Relaxed structures from a DFT study of an adlayer of HCOO on Rh(111)

They can include metastable forms and reference structures, such as a clean host or a free molecule. Learned potentials proposed many of the starting structures, and made any amorphous part.

A slab (CHO2Rh64), relaxed in rev-vdW-DF2 with the first 32 atoms held:
68
Lattice="10.7803 0 0 -5.3901 9.336 0 0 0 25" pbc="T T F"
Rh 0 1.556 6
Rh 2.695 1.556 6
Rh 5.39 1.556 6
Rh 8.085 1.556 6
Rh -1.347 3.89 6
Rh 1.347 3.89 6
Rh 4.043 3.89 6
Rh 6.738 3.89 6
Rh -2.695 6.224 6
Rh 0 6.224 6
Rh 2.695 6.224 6
Rh 5.39 6.224 6
Rh -4.043 8.558 6
Rh -1.348 8.558 6
Rh 1.348 8.558 6
Rh 4.043 8.558 6
Rh 1.347 0.778 8.2
Rh 4.043 0.778 8.2
Rh 6.738 0.778 8.2
Rh 9.433 0.778 8.2
Rh 0 3.112 8.2
Rh 2.695 3.112 8.2
Rh 5.39 3.112 8.2
Rh 8.085 3.112 8.2
Rh -1.347 5.446 8.2
Rh 1.347 5.446 8.2
Rh 4.043 5.446 8.2
Rh 6.738 5.446 8.2
Rh -2.695 7.78 8.2
Rh 0 7.78 8.2
Rh 2.695 7.78 8.2
Rh 5.39 7.78 8.2
Rh 2.688 0.001 10.362
Rh 5.388 0.007 10.36
Rh 8.081 0.004 10.363
Rh 10.775 0.001 10.364
Rh 1.341 2.336 10.363
Rh 4.039 2.34 10.359
Rh 9.425 2.339 10.364
Rh 6.732 2.354 10.39
Rh -0.009 4.671 10.363
Rh 2.693 4.671 10.359
Rh 5.385 4.673 10.387
Rh 8.068 4.665 10.379
Rh -1.359 7.002 10.36
Rh 1.348 7.006 10.36
Rh 4.051 6.996 10.39
Rh 6.722 6.998 10.381
Rh 5.375 1.548 12.523
Rh -0.006 1.561 12.53
Rh 2.685 1.557 12.529
Rh 8.084 1.55 12.527
Rh -1.337 3.894 12.528
Rh 1.335 3.894 12.527
Rh 3.999 3.877 12.514
Rh -2.668 6.245 12.512
Rh -0.004 6.232 12.526
Rh 2.668 6.229 12.526
Rh -4.042 8.575 12.525
Rh -1.351 8.565 12.527
Rh 1.338 8.562 12.527
Rh 4.029 8.575 12.527
Rh 6.734 3.885 12.604
Rh 5.377 6.237 12.602
O 6.621 4.081 14.681
O 5.477 6.054 14.681
C 6.044 5.064 15.232
H 6.038 5.061 16.338

A slab (CHO2Rh64), relaxed in rev-vdW-DF2 with the first 32 atoms held:
68
Lattice="10.7803 0 0 -5.3901 9.336 0 0 0 25" pbc="T T F"
Rh 0 1.556 6
Rh 2.695 1.556 6
Rh 5.39 1.556 6
Rh 8.085 1.556 6
Rh -1.347 3.89 6
Rh 1.347 3.89 6
Rh 4.043 3.89 6
Rh 6.738 3.89 6
Rh -2.695 6.224 6
Rh 0 6.224 6
Rh 2.695 6.224 6
Rh 5.39 6.224 6
Rh -4.043 8.558 6
Rh -1.348 8.558 6
Rh 1.348 8.558 6
Rh 4.043 8.558 6
Rh 1.347 0.778 8.2
Rh 4.043 0.778 8.2
Rh 6.738 0.778 8.2
Rh 9.433 0.778 8.2
Rh 0 3.112 8.2
Rh 2.695 3.112 8.2
Rh 5.39 3.112 8.2
Rh 8.085 3.112 8.2
Rh -1.347 5.446 8.2
Rh 1.347 5.446 8.2
Rh 4.043 5.446 8.2
Rh 6.738 5.446 8.2
Rh -2.695 7.78 8.2
Rh 0 7.78 8.2
Rh 2.695 7.78 8.2
Rh 5.39 7.78 8.2
Rh -0.002 0.003 10.359
Rh 2.69 0.005 10.387
Rh 8.076 0.003 10.363
Rh -1.347 2.338 10.36
Rh 1.356 2.328 10.39
Rh 4.027 2.33 10.381
Rh 6.726 2.334 10.359
Rh -2.697 4.675 10.36
Rh -0.004 4.672 10.363
Rh 2.691 4.669 10.364
Rh 5.383 4.669 10.362
Rh -4.046 7.008 10.36
Rh -1.353 7.022 10.39
Rh 1.34 7.007 10.364
Rh 4.036 7.004 10.363
Rh -0.017 9.333 10.379
Rh -0.027 1.561 12.526
Rh 5.417 1.577 12.512
Rh 8.081 1.565 12.526
Rh -1.357 3.894 12.528
Rh 1.334 3.907 12.527
Rh 4.043 3.907 12.525
Rh 6.734 3.897 12.527
Rh -2.71 6.216 12.523
Rh -0.001 6.218 12.527
Rh 2.689 6.229 12.53
Rh 5.38 6.225 12.529
Rh -4.086 8.545 12.515
Rh 1.358 8.562 12.528
Rh 4.03 8.562 12.527
Rh 2.682 1.569 12.602
Rh -1.352 8.553 12.604
O 2.785 1.388 14.681
O -1.461 8.751 14.682
C 3.353 0.399 15.232
H 3.35 0.398 16.339

A slab (CHO2Rh64), relaxed in rev-vdW-DF2 with the first 32 atoms held:
68
Lattice="10.7803 0 0 -5.3901 9.336 0 0 0 25" pbc="T T F"
Rh 0 1.556 6
Rh 2.695 1.556 6
Rh 5.39 1.556 6
Rh 8.085 1.556 6
Rh -1.347 3.89 6
Rh 1.347 3.89 6
Rh 4.043 3.89 6
Rh 6.738 3.89 6
Rh -2.695 6.224 6
Rh 0 6.224 6
Rh 2.695 6.224 6
Rh 5.39 6.224 6
Rh -4.043 8.558 6
Rh -1.348 8.558 6
Rh 1.348 8.558 6
Rh 4.043 8.558 6
Rh 1.347 0.778 8.2
Rh 4.043 0.778 8.2
Rh 6.738 0.778 8.2
Rh 9.433 0.778 8.2
Rh 0 3.112 8.2
Rh 2.695 3.112 8.2
Rh 5.39 3.112 8.2
Rh 8.085 3.112 8.2
Rh -1.347 5.446 8.2
Rh 1.347 5.446 8.2
Rh 4.043 5.446 8.2
Rh 6.738 5.446 8.2
Rh -2.695 7.78 8.2
Rh 0 7.78 8.2
Rh 2.695 7.78 8.2
Rh 5.39 7.78 8.2
Rh 5.386 0.005 10.361
Rh 10.775 0.002 10.36
Rh -1.351 2.339 10.363
Rh 1.341 2.338 10.364
Rh 4.038 2.34 10.36
Rh 6.732 2.338 10.362
Rh -0.004 4.671 10.365
Rh 2.69 4.674 10.365
Rh 5.386 4.694 10.4
Rh 8.08 4.673 10.365
Rh -1.354 7.005 10.365
Rh 1.343 7.004 10.363
Rh 4.039 7.004 10.36
Rh 6.731 7.004 10.358
Rh -2.719 9.328 10.398
Rh 2.712 9.327 10.397
Rh -0.008 1.594 12.527
Rh 2.696 1.57 12.53
Rh 5.384 1.562 12.529
Rh 8.07 1.573 12.532
Rh -1.356 3.894 12.532
Rh 1.343 3.894 12.531
Rh 4.033 3.888 12.53
Rh 6.736 3.886 12.532
Rh -2.671 6.215 12.527
Rh -0.007 6.231 12.532
Rh 2.657 6.216 12.526
Rh -1.341 8.565 12.532
Rh 1.326 8.565 12.532
Rh 5.386 6.191 12.558
Rh -4.013 8.588 12.551
Rh 3.996 8.592 12.557
O 5.365 7.719 14.069
C 5.424 7.582 15.423
H 5.365 8.569 15.926
O 5.529 6.521 15.977

A slab (C3H3O6Rh64), relaxed in rev-vdW-DF2 with the first 32 atoms held:
76
Lattice="10.7803 0 0 -5.3901 9.336 0 0 0 25" pbc="T T F"
Rh 0 1.556 6
Rh 2.695 1.556 6
Rh 5.39 1.556 6
Rh 8.085 1.556 6
Rh -1.347 3.89 6
Rh 1.347 3.89 6
Rh 4.043 3.89 6
Rh 6.738 3.89 6
Rh -2.695 6.224 6
Rh 0 6.224 6
Rh 2.695 6.224 6
Rh 5.39 6.224 6
Rh -4.043 8.558 6
Rh -1.348 8.558 6
Rh 1.348 8.558 6
Rh 4.043 8.558 6
Rh 1.347 0.778 8.2
Rh 4.043 0.778 8.2
Rh 6.738 0.778 8.2
Rh 9.433 0.778 8.2
Rh 0 3.112 8.2
Rh 2.695 3.112 8.2
Rh 5.39 3.112 8.2
Rh 8.085 3.112 8.2
Rh -1.347 5.446 8.2
Rh 1.347 5.446 8.2
Rh 4.043 5.446 8.2
Rh 6.738 5.446 8.2
Rh -2.695 7.78 8.2
Rh 0 7.78 8.2
Rh 2.695 7.78 8.2
Rh 5.39 7.78 8.2
Rh 0 0.004 10.349
Rh 2.687 4.676 10.349
Rh 5.385 4.665 10.349
Rh 8.078 4.667 10.35
Rh -4.043 7.008 10.348
Rh 4.031 7.008 10.35
Rh 2.707 0.007 10.402
Rh 5.384 0.004 10.427
Rh 8.071 0.003 10.376
Rh 1.352 2.332 10.375
Rh 4.043 2.33 10.377
Rh 6.727 2.32 10.402
Rh 9.417 2.331 10.375
Rh -0.006 4.683 10.373
Rh -1.35 7.013 10.377
Rh 1.329 7.019 10.402
Rh -0.006 1.56 12.51
Rh -1.361 3.893 12.507
Rh 1.335 3.9 12.509
Rh 4.029 3.937 12.5
Rh 6.726 3.917 12.515
Rh -2.739 6.207 12.5
Rh 2.71 6.219 12.516
Rh 5.383 6.227 12.516
Rh -4.07 8.55 12.513
Rh 4.075 8.542 12.502
Rh 2.662 1.576 12.581
Rh 5.355 1.598 12.589
Rh 8.101 1.568 12.58
Rh -0.009 6.204 12.581
Rh -1.374 8.526 12.588
Rh 1.389 8.562 12.586
O 8.078 1.401 14.658
O 2.812 1.66 14.657
O 5.09 1.72 14.665
O -0.167 6.303 14.657
O -1.358 8.246 14.666
O 1.602 8.733 14.667
C 7.533 0.404 15.213
C 3.948 1.688 15.212
C -0.761 7.271 15.212
H 7.542 0.406 16.32
H 3.943 1.7 16.319
H -0.773 7.257 16.319

A slab (C3H3O6Rh64), relaxed in rev-vdW-DF2 with the first 32 atoms held:
76
Lattice="10.7803 0 0 -5.3901 9.336 0 0 0 25" pbc="T T F"
Rh 0 1.556 6
Rh 2.695 1.556 6
Rh 5.39 1.556 6
Rh 8.085 1.556 6
Rh -1.347 3.89 6
Rh 1.347 3.89 6
Rh 4.043 3.89 6
Rh 6.738 3.89 6
Rh -2.695 6.224 6
Rh 0 6.224 6
Rh 2.695 6.224 6
Rh 5.39 6.224 6
Rh -4.043 8.558 6
Rh -1.348 8.558 6
Rh 1.348 8.558 6
Rh 4.043 8.558 6
Rh 1.347 0.778 8.2
Rh 4.043 0.778 8.2
Rh 6.738 0.778 8.2
Rh 9.433 0.778 8.2
Rh 0 3.112 8.2
Rh 2.695 3.112 8.2
Rh 5.39 3.112 8.2
Rh 8.085 3.112 8.2
Rh -1.347 5.446 8.2
Rh 1.347 5.446 8.2
Rh 4.043 5.446 8.2
Rh 6.738 5.446 8.2
Rh -2.695 7.78 8.2
Rh 0 7.78 8.2
Rh 2.695 7.78 8.2
Rh 5.39 7.78 8.2
Rh 8.086 0.007 10.346
Rh 2.685 4.665 10.349
Rh 5.392 4.671 10.349
Rh 4.044 7.008 10.347
Rh 0.009 0.012 10.405
Rh 5.378 0.002 10.377
Rh 1.341 2.324 10.37
Rh 4.041 2.326 10.373
Rh 6.726 2.333 10.373
Rh 9.428 2.341 10.379
Rh -2.688 4.678 10.403
Rh -0.021 4.67 10.373
Rh -4.044 7.009 10.382
Rh -1.364 7.013 10.406
Rh 1.333 7.004 10.351
Rh -2.702 9.327 10.401
Rh 8.063 1.543 12.502
Rh 2.68 1.593 12.509
Rh 1.37 3.914 12.502
Rh 4.028 3.911 12.516
Rh 6.71 3.894 12.507
Rh 0.027 6.226 12.518
Rh 2.691 6.227 12.515
Rh 5.345 6.211 12.502
Rh 1.379 8.543 12.503
Rh 4.017 8.551 12.511
Rh -0.011 1.566 12.592
Rh 5.393 1.574 12.583
Rh -1.354 3.895 12.588
Rh -2.713 6.224 12.587
Rh -4.066 8.558 12.59
Rh -1.313 8.574 12.586
O 5.309 1.448 14.673
O -0.096 1.764 14.669
O -1.254 3.729 14.665
O -2.906 6.354 14.652
O -4.06 8.322 14.659
O -1.136 8.766 14.674
C 4.787 0.437 15.225
C -0.675 2.748 15.217
C -3.486 7.334 15.204
H 4.796 0.433 16.332
H -0.673 2.752 16.324
H -3.503 7.319 16.31

A slab (C3H3O6Rh64), relaxed in rev-vdW-DF2 with the first 32 atoms held:
76
Lattice="10.7803 0 0 -5.3901 9.336 0 0 0 25" pbc="T T F"
Rh 0 1.556 6
Rh 2.695 1.556 6
Rh 5.39 1.556 6
Rh 8.085 1.556 6
Rh -1.347 3.89 6
Rh 1.347 3.89 6
Rh 4.043 3.89 6
Rh 6.738 3.89 6
Rh -2.695 6.224 6
Rh 0 6.224 6
Rh 2.695 6.224 6
Rh 5.39 6.224 6
Rh -4.043 8.558 6
Rh -1.348 8.558 6
Rh 1.348 8.558 6
Rh 4.043 8.558 6
Rh 1.347 0.778 8.2
Rh 4.043 0.778 8.2
Rh 6.738 0.778 8.2
Rh 9.433 0.778 8.2
Rh 0 3.112 8.2
Rh 2.695 3.112 8.2
Rh 5.39 3.112 8.2
Rh 8.085 3.112 8.2
Rh -1.347 5.446 8.2
Rh 1.347 5.446 8.2
Rh 4.043 5.446 8.2
Rh 6.738 5.446 8.2
Rh -2.695 7.78 8.2
Rh 0 7.78 8.2
Rh 2.695 7.78 8.2
Rh 5.39 7.78 8.2
Rh 2.69 0.007 10.349
Rh 4.045 2.333 10.348
Rh 4.034 7.006 10.348
Rh 6.732 7.007 10.347
Rh -0.01 0.025 10.378
Rh 5.398 0.001 10.372
Rh 8.078 0.012 10.38
Rh 1.334 2.34 10.377
Rh 6.746 2.343 10.397
Rh 9.423 2.338 10.43
Rh -0.011 4.658 10.402
Rh 2.673 4.664 10.377
Rh 5.393 4.664 10.374
Rh 8.084 4.664 10.376
Rh -1.349 7.002 10.35
Rh 1.339 7.014 10.379
Rh 2.719 1.54 12.503
Rh 5.346 1.568 12.507
Rh 4.032 3.897 12.511
Rh -0.016 6.247 12.512
Rh 2.698 6.222 12.513
Rh 5.373 6.242 12.513
Rh -2.712 6.273 12.498
Rh 4.063 8.532 12.504
Rh -4.042 8.552 12.513
Rh -1.369 8.562 12.518
Rh 0.022 1.544 12.592
Rh 8.068 1.524 12.587
Rh -1.386 3.932 12.588
Rh 1.357 3.895 12.584
Rh 6.701 3.917 12.584
Rh 1.337 8.543 12.586
O 7.956 1.302 14.667
O 0.205 1.698 14.665
O 1.309 3.695 14.659
O 6.857 4.036 14.662
O -1.645 4.069 14.659
O 1.411 8.676 14.672
C 7.386 0.319 15.222
C 0.754 2.7 15.21
C 7.996 4.059 15.211
H 7.397 0.314 16.329
H 0.762 2.701 16.317
H 7.998 4.086 16.317

A slab (C3H3O6Rh64), relaxed in rev-vdW-DF2 with the first 32 atoms held:
76
Lattice="10.7803 0 0 -5.3901 9.336 0 0 0 25" pbc="T T F"
Rh 0 1.556 6
Rh 2.695 1.556 6
Rh 5.39 1.556 6
Rh 8.085 1.556 6
Rh -1.347 3.89 6
Rh 1.347 3.89 6
Rh 4.043 3.89 6
Rh 6.738 3.89 6
Rh -2.695 6.224 6
Rh 0 6.224 6
Rh 2.695 6.224 6
Rh 5.39 6.224 6
Rh -4.043 8.558 6
Rh -1.348 8.558 6
Rh 1.348 8.558 6
Rh 4.043 8.558 6
Rh 1.347 0.778 8.2
Rh 4.043 0.778 8.2
Rh 6.738 0.778 8.2
Rh 9.433 0.778 8.2
Rh 0 3.112 8.2
Rh 2.695 3.112 8.2
Rh 5.39 3.112 8.2
Rh 8.085 3.112 8.2
Rh -1.347 5.446 8.2
Rh 1.347 5.446 8.2
Rh 4.043 5.446 8.2
Rh 6.738 5.446 8.2
Rh -2.695 7.78 8.2
Rh 0 7.78 8.2
Rh 2.695 7.78 8.2
Rh 5.39 7.78 8.2
Rh 4.043 2.331 10.349
Rh -2.691 4.665 10.347
Rh 6.732 7.007 10.346
Rh -0.004 0.021 10.374
Rh 8.075 0.006 10.379
Rh 1.339 2.34 10.375
Rh 6.74 2.328 10.369
Rh 9.428 2.328 10.396
Rh 0.002 4.679 10.398
Rh 2.669 4.669 10.381
Rh 5.379 4.669 10.35
Rh -1.35 7.007 10.38
Rh 1.327 7.012 10.407
Rh 4.027 7.008 10.352
Rh -2.688 9.333 10.376
Rh -0.003 9.325 10.399
Rh 2.713 1.556 12.501
Rh 5.358 1.593 12.506
Rh -1.397 3.915 12.502
Rh 4.047 3.9 12.515
Rh 6.711 3.913 12.515
Rh -2.747 6.214 12.499
Rh 2.716 6.22 12.52
Rh 5.379 6.224 12.515
Rh -4.058 8.546 12.511
Rh 4.069 8.538 12.503
Rh 0.008 1.553 12.582
Rh 8.068 1.577 12.581
Rh 1.353 3.888 12.584
Rh -0.025 6.23 12.591
Rh -1.376 8.566 12.591
Rh 1.381 8.571 12.584
O 7.921 1.479 14.662
O 0.134 1.717 14.664
O 1.259 3.7 14.661
O -0.24 6.368 14.659
O -1.362 8.355 14.67
O 1.573 8.751 14.671
C 7.447 0.449 15.219
C 0.7 2.708 15.212
C -0.805 7.355 15.213
H 7.454 0.45 16.326
H 0.707 2.706 16.319
H -0.825 7.337 16.32

A slab (C5H5O10Rh64), relaxed in rev-vdW-DF2 with the first 32 atoms held:
84
Lattice="10.7803 0 0 -5.3901 9.336 0 0 0 25" pbc="T T F"
Rh 0 1.556 6
Rh 2.695 1.556 6
Rh 5.39 1.556 6
Rh 8.085 1.556 6
Rh -1.347 3.89 6
Rh 1.347 3.89 6
Rh 4.043 3.89 6
Rh 6.738 3.89 6
Rh -2.695 6.224 6
Rh 0 6.224 6
Rh 2.695 6.224 6
Rh 5.39 6.224 6
Rh -4.043 8.558 6
Rh -1.348 8.558 6
Rh 1.348 8.558 6
Rh 4.043 8.558 6
Rh 1.347 0.778 8.2
Rh 4.043 0.778 8.2
Rh 6.738 0.778 8.2
Rh 9.433 0.778 8.2
Rh 0 3.112 8.2
Rh 2.695 3.112 8.2
Rh 5.39 3.112 8.2
Rh 8.085 3.112 8.2
Rh -1.347 5.446 8.2
Rh 1.347 5.446 8.2
Rh 4.043 5.446 8.2
Rh 6.738 5.446 8.2
Rh -2.695 7.78 8.2
Rh 0 7.78 8.2
Rh 2.695 7.78 8.2
Rh 5.39 7.78 8.2
Rh 10.774 0.004 10.335
Rh 2.7 0.001 10.364
Rh 5.383 0.003 10.416
Rh 8.065 0.006 10.389
Rh 1.354 2.345 10.388
Rh 4.041 2.333 10.417
Rh 6.723 2.337 10.367
Rh 9.42 2.334 10.366
Rh -2.699 4.679 10.357
Rh 0.006 4.674 10.393
Rh 2.693 4.665 10.367
Rh 5.375 4.671 10.386
Rh -4.042 7.002 10.364
Rh -1.355 7.001 10.416
Rh 1.341 7.008 10.365
Rh 4.045 6.997 10.362
Rh -0.021 1.551 12.496
Rh -1.354 3.881 12.499
Rh 6.746 3.896 12.476
Rh 2.713 6.24 12.477
Rh -4.092 8.578 12.476
Rh 4.051 8.568 12.501
Rh 2.668 1.534 12.565
Rh 5.414 1.572 12.583
Rh 8.099 1.567 12.572
Rh 1.335 3.889 12.572
Rh 4.036 3.908 12.572
Rh -2.714 6.211 12.577
Rh -0.002 6.219 12.563
Rh 5.384 6.243 12.571
Rh 1.368 8.529 12.57
Rh -1.387 8.563 12.565
O 2.623 1.286 14.646
O 1.53 3.921 14.638
O 3.808 3.992 14.641
O 0.108 6.355 14.628
O -1.566 8.695 14.645
O 5.66 1.673 14.66
O 7.938 1.682 14.651
O -2.955 6.08 14.654
O 5.562 6.35 14.655
O 1.372 8.249 14.653
C 3.227 0.323 15.199
C 6.801 1.68 15.205
C 2.668 3.948 15.188
C 6.694 6.21 15.204
C 0.733 7.295 15.19
H 3.216 0.316 16.307
H 6.806 1.698 16.313
H 2.665 3.945 16.295
H 6.693 6.198 16.312
H 0.737 7.276 16.297

A slab (C5H5O10Rh64), relaxed in rev-vdW-DF2 with the first 32 atoms held:
84
Lattice="10.7803 0 0 -5.3901 9.336 0 0 0 25" pbc="T T F"
Rh 0 1.556 6
Rh 2.695 1.556 6
Rh 5.39 1.556 6
Rh 8.085 1.556 6
Rh -1.347 3.89 6
Rh 1.347 3.89 6
Rh 4.043 3.89 6
Rh 6.738 3.89 6
Rh -2.695 6.224 6
Rh 0 6.224 6
Rh 2.695 6.224 6
Rh 5.39 6.224 6
Rh -4.043 8.558 6
Rh -1.348 8.558 6
Rh 1.348 8.558 6
Rh 4.043 8.558 6
Rh 1.347 0.778 8.2
Rh 4.043 0.778 8.2
Rh 6.738 0.778 8.2
Rh 9.433 0.778 8.2
Rh 0 3.112 8.2
Rh 2.695 3.112 8.2
Rh 5.39 3.112 8.2
Rh 8.085 3.112 8.2
Rh -1.347 5.446 8.2
Rh 1.347 5.446 8.2
Rh 4.043 5.446 8.2
Rh 6.738 5.446 8.2
Rh -2.695 7.78 8.2
Rh 0 7.78 8.2
Rh 2.695 7.78 8.2
Rh 5.39 7.78 8.2
Rh 8.074 0.001 10.337
Rh 4.041 6.997 10.339
Rh 0.005 0.008 10.358
Rh 2.693 0.014 10.372
Rh 5.372 0.016 10.39
Rh -1.347 2.341 10.361
Rh 1.344 2.339 10.412
Rh 4.036 2.341 10.415
Rh 6.73 2.34 10.364
Rh -2.693 4.668 10.412
Rh -0.009 4.67 10.411
Rh 2.687 4.661 10.367
Rh 5.388 4.656 10.387
Rh -4.028 6.993 10.372
Rh -1.353 7.016 10.399
Rh 1.32 6.997 10.368
Rh 8.085 1.511 12.474
Rh 2.694 6.271 12.489
Rh 5.368 6.253 12.504
Rh -4.084 8.544 12.493
Rh 4.03 8.545 12.498
Rh 1.37 8.555 12.504
Rh -0.021 1.52 12.561
Rh 2.684 1.545 12.569
Rh 5.433 1.562 12.574
Rh -1.353 3.845 12.568
Rh 1.357 3.911 12.565
Rh 4.022 3.938 12.571
Rh 6.727 3.896 12.557
Rh -2.715 6.233 12.57
Rh -0.003 6.244 12.574
Rh -1.356 8.588 12.566
O 2.708 1.365 14.646
O -0.214 1.549 14.637
O -1.315 3.539 14.639
O 6.651 3.774 14.622
O 1.54 4.006 14.636
O -2.515 6.2 14.627
O -0.233 6.245 14.631
O -1.465 8.787 14.641
O 5.665 1.724 14.66
O 3.809 4.116 14.65
C 3.324 0.409 15.198
C -0.762 2.545 15.189
C 6.158 2.763 15.191
C 2.669 4.07 15.196
C -1.375 6.21 15.175
H 3.326 0.407 16.305
H -0.774 2.538 16.297
H 6.17 2.781 16.299
H 2.66 4.103 16.303
H -1.377 6.186 16.281

A slab (C5H5O10Rh64), relaxed in rev-vdW-DF2 with the first 32 atoms held:
84
Lattice="10.7803 0 0 -5.3901 9.336 0 0 0 25" pbc="T T F"
Rh 0 1.556 6
Rh 2.695 1.556 6
Rh 5.39 1.556 6
Rh 8.085 1.556 6
Rh -1.347 3.89 6
Rh 1.347 3.89 6
Rh 4.043 3.89 6
Rh 6.738 3.89 6
Rh -2.695 6.224 6
Rh 0 6.224 6
Rh 2.695 6.224 6
Rh 5.39 6.224 6
Rh -4.043 8.558 6
Rh -1.348 8.558 6
Rh 1.348 8.558 6
Rh 4.043 8.558 6
Rh 1.347 0.778 8.2
Rh 4.043 0.778 8.2
Rh 6.738 0.778 8.2
Rh 9.433 0.778 8.2
Rh 0 3.112 8.2
Rh 2.695 3.112 8.2
Rh 5.39 3.112 8.2
Rh 8.085 3.112 8.2
Rh -1.347 5.446 8.2
Rh 1.347 5.446 8.2
Rh 4.043 5.446 8.2
Rh 6.738 5.446 8.2
Rh -2.695 7.78 8.2
Rh 0 7.78 8.2
Rh 2.695 7.78 8.2
Rh 5.39 7.78 8.2
Rh 4.03 7.002 10.341
Rh 6.732 7.002 10.332
Rh -0.006 0.021 10.362
Rh 2.707 0.001 10.362
Rh 5.388 0.005 10.42
Rh 8.072 0.013 10.371
Rh 1.34 2.34 10.366
Rh 4.045 2.334 10.369
Rh 6.732 2.336 10.417
Rh 9.426 2.338 10.414
Rh -0.005 4.673 10.415
Rh 2.683 4.661 10.397
Rh 5.381 4.655 10.386
Rh 8.083 4.662 10.364
Rh -1.347 7.005 10.367
Rh 1.33 7.01 10.393
Rh 2.682 1.532 12.479
Rh 2.71 6.232 12.508
Rh -2.746 6.256 12.472
Rh 5.376 6.252 12.498
Rh -4.06 8.548 12.497
Rh 4.071 8.535 12.488
Rh 0.019 1.537 12.573
Rh 8.093 1.531 12.572
Rh 5.352 1.572 12.579
Rh -1.38 3.916 12.563
Rh 1.341 3.886 12.569
Rh 4.027 3.91 12.569
Rh 6.734 3.929 12.567
Rh -0.012 6.242 12.573
Rh -1.381 8.553 12.577
Rh 1.385 8.554 12.569
O 1.257 3.687 14.633
O 4.077 3.756 14.64
O -1.593 3.986 14.636
O -0.155 6.414 14.637
O 8.057 1.335 14.652
O 0.233 1.649 14.65
O 5.138 1.742 14.654
O 6.92 4.109 14.65
O -1.404 8.321 14.654
O 1.595 8.668 14.653
C 7.524 0.333 15.206
C 0.741 2.678 15.189
C 4.607 2.755 15.197
C 8.059 4.045 15.196
C -0.771 7.365 15.194
H 7.543 0.323 16.313
H 0.747 2.686 16.297
H 4.595 2.758 16.304
H 8.068 4.062 16.304
H -0.771 7.355 16.301

A slab (C5H5O10Rh64), relaxed in rev-vdW-DF2 with the first 32 atoms held:
84
Lattice="10.7803 0 0 -5.3901 9.336 0 0 0 25" pbc="T T F"
Rh 0 1.556 6
Rh 2.695 1.556 6
Rh 5.39 1.556 6
Rh 8.085 1.556 6
Rh -1.347 3.89 6
Rh 1.347 3.89 6
Rh 4.043 3.89 6
Rh 6.738 3.89 6
Rh -2.695 6.224 6
Rh 0 6.224 6
Rh 2.695 6.224 6
Rh 5.39 6.224 6
Rh -4.043 8.558 6
Rh -1.348 8.558 6
Rh 1.348 8.558 6
Rh 4.043 8.558 6
Rh 1.347 0.778 8.2
Rh 4.043 0.778 8.2
Rh 6.738 0.778 8.2
Rh 9.433 0.778 8.2
Rh 0 3.112 8.2
Rh 2.695 3.112 8.2
Rh 5.39 3.112 8.2
Rh 8.085 3.112 8.2
Rh -1.347 5.446 8.2
Rh 1.347 5.446 8.2
Rh 4.043 5.446 8.2
Rh 6.738 5.446 8.2
Rh -2.695 7.78 8.2
Rh 0 7.78 8.2
Rh 2.695 7.78 8.2
Rh 5.39 7.78 8.2
Rh 8.08 4.661 10.335
Rh -0.001 0.02 10.368
Rh 2.705 0.009 10.387
Rh 5.384 0.003 10.415
Rh 8.074 0.004 10.368
Rh 1.355 2.333 10.398
Rh 6.723 2.322 10.392
Rh 9.427 2.325 10.384
Rh 4.041 2.35 10.404
Rh 0.003 4.672 10.379
Rh 2.678 4.662 10.389
Rh 5.377 4.671 10.37
Rh -1.352 7.011 10.365
Rh 1.335 7.01 10.389
Rh 4.038 7.003 10.358
Rh 6.72 7.005 10.361
Rh -1.395 3.913 12.487
Rh 6.752 3.904 12.497
Rh -2.726 6.208 12.483
Rh 2.68 6.245 12.491
Rh -4.058 8.546 12.497
Rh 4.065 8.554 12.489
Rh 2.702 1.544 12.564
Rh -0.007 1.553 12.567
Rh 5.374 1.578 12.575
Rh 8.081 1.566 12.568
Rh 1.318 3.899 12.568
Rh 4.042 3.942 12.572
Rh -0.021 6.22 12.567
Rh 5.396 6.242 12.571
Rh -1.37 8.518 12.572
Rh 1.386 8.558 12.574
O 8.012 1.41 14.642
O 2.889 1.519 14.631
O 5.16 1.601 14.648
O 0.036 1.747 14.633
O 1.103 3.762 14.628
O -0.183 6.301 14.642
O 4.067 4.243 14.657
O 5.277 6.17 14.665
O -1.382 8.233 14.654
O 1.646 8.687 14.656
C 7.533 0.384 15.198
C 4.019 1.557 15.192
C 0.568 2.757 15.179
C 4.652 5.216 15.212
C -0.781 7.262 15.2
H 7.561 0.38 16.305
H 4.01 1.551 16.299
H 0.55 2.769 16.286
H 4.609 5.239 16.319
H -0.795 7.245 16.307
